Relaxed point defects in HfO2 (P21/c)

Each is one defect in a periodic cell, named by the atoms that it adds and removes. Nearby atoms may have rearranged, and its site needn't be the most stable one. Unless it was free, the lattice is the bulk crystal's, which may come from another functional.

One interstitial Ni atom (Hf48NiO96, charge +1, atomic moments summing to 1 μB), relaxed in r2SCAN:
145
Lattice="-4.2497 10.3618 -5.2184 -4.2497 -10.3618 -5.2184 -6.8444 0 10.4574" pbc="T T T"
Hf -7.782 0.21 -8.806
O -8.728 -1.325 -7.686
O -6.86 -4.304 -7.029
O -6.9 0.862 -7.005
Hf -10.305 -0.214 -6.7
Hf -8.033 -2.806 -6.297
Hf -8.046 2.397 -6.285
O -6.315 -1.716 -6.042
O -6.317 3.462 -6.023
O -4.52 -9.098 -5.302
O -4.488 -3.924 -5.343
O -9.603 1.258 -5.318
O -4.493 1.256 -5.348
O -4.493 6.431 -5.334
O -9.126 -1.257 -5.105
O -7.294 -3.456 -4.413
O -7.283 1.735 -4.413
O -7.309 6.894 -4.413
Hf -5.602 -7.536 -4.133
Hf -10.682 -2.396 -4.138
Hf -5.567 -2.377 -4.143
Hf -5.564 2.815 -4.132
Hf -5.61 7.975 -4.126
Hf -8.472 -4.963 -3.687
Hf -3.352 -4.962 -3.695
Hf -8.424 0.214 -3.724
Hf -3.353 0.216 -3.695
Hf -8.476 5.392 -3.682
Hf -3.352 5.402 -3.697
O -6.756 -6.04 -3.409
O -11.828 -0.861 -3.419
O -6.723 -0.863 -3.428
O -6.751 4.311 -3.409
O -4.997 -8.994 -2.682
O -10.04 -3.852 -2.711
O -4.925 -3.848 -2.729
O -10.002 1.325 -2.737
O -4.918 1.337 -2.727
O -4.921 6.519 -2.723
O -4.44 -6.509 -2.494
O -9.482 -1.368 -2.523
O -4.433 -1.336 -2.496
O -9.558 3.843 -2.481
O -4.436 3.852 -2.493
O -7.724 -4.322 -1.796
O -2.612 -4.312 -1.808
O -12.792 0.87 -1.765
O -7.722 0.86 -1.804
O -2.61 0.873 -1.801
O -7.728 6.052 -1.796
Hf -10.947 -0.21 -1.616
Hf -6.008 -5.398 -1.518
Hf -6.001 -0.219 -1.519
Hf -6.003 4.97 -1.523
Hf -8.877 -2.825 -1.072
Hf -3.798 -2.811 -1.089
Hf -8.869 2.387 -1.078
Hf -3.793 2.375 -1.082
Hf -8.915 7.547 -1.073
O -7.186 -6.905 -0.791
O -12.28 -1.715 -0.823
O -7.171 -1.729 -0.802
O -2.085 -1.726 -0.805
O -7.17 3.468 -0.792
O -2.075 3.469 -0.805
O -7.197 8.627 -0.792
O -10.472 -3.922 -0.097
O -5.363 -3.929 -0.111
O -10.424 1.268 -0.131
O -5.359 1.257 -0.111
O -10.478 6.435 -0.099
O -5.352 6.44 -0.113
Ni -12.789 -0.002 0.016
O -9.992 -6.438 0.138
O -4.877 -6.439 0.126
O -9.959 -1.263 0.097
O -4.87 -1.257 0.124
O -9.986 3.931 0.13
O -4.867 3.929 0.124
O -8.164 -8.645 0.838
O -8.154 -3.469 0.819
O -13.264 -3.449 0.817
O -8.143 1.726 0.819
O -3.058 1.729 0.816
O -8.162 6.9 0.819
O -13.292 1.713 0.856
Hf -6.446 -7.556 1.092
Hf -11.522 -2.407 1.097
Hf -6.437 -2.376 1.095
Hf -11.536 2.823 1.102
Hf -6.431 2.811 1.102
Hf -9.326 -4.971 1.542
Hf -9.32 0.221 1.523
Hf -4.229 0.219 1.532
Hf -9.331 5.402 1.541
O -7.619 -6.057 1.824
O -12.782 -0.87 1.799
O -7.619 -0.873 1.815
O -2.507 -0.859 1.817
O -12.729 4.305 1.817
O -7.617 4.313 1.821
O -5.793 -3.852 2.507
O -10.899 -3.848 2.503
O -10.916 1.329 2.489
O -5.797 1.336 2.51
O -10.906 6.519 2.516
O -10.424 -6.514 2.749
O -10.447 -1.337 2.716
O -5.311 -1.337 2.741
O -10.418 3.843 2.737
O -5.305 3.848 2.743
O -10.407 9.033 2.763
O -8.594 -4.316 3.434
O -8.601 0.865 3.421
O -3.507 0.863 3.441
O -8.595 6.055 3.436
Hf -11.997 -5.39 3.71
Hf -6.877 -5.402 3.711
Hf -11.99 -0.201 3.71
Hf -6.876 -0.215 3.709
Hf -11.993 4.96 3.712
Hf -6.878 4.962 3.709
Hf -9.765 -2.804 4.147
Hf -9.763 2.373 4.148
Hf -9.788 7.538 4.15
Hf -9.801 -7.955 4.156
Hf -4.663 2.377 4.156
O -8.06 -6.913 4.436
O -8.051 -1.719 4.43
O -8.047 3.455 4.431
O -6.225 1.249 5.132
O -10.849 -1.249 5.34
O -10.852 -6.439 5.35
O -5.736 -1.256 5.361
O -10.846 3.927 5.352
O -10.898 9.094 5.383
O -9.027 -3.455 6.039
O -9.023 1.719 6.04
Hf -7.311 -2.373 6.323
Hf -7.309 2.804 6.324
Hf -5.083 0.201 6.761
O -8.48 4.316 7.037
O -8.473 -0.865 7.051
O -6.627 1.337 7.755
Hf -7.753 -0.221 8.948
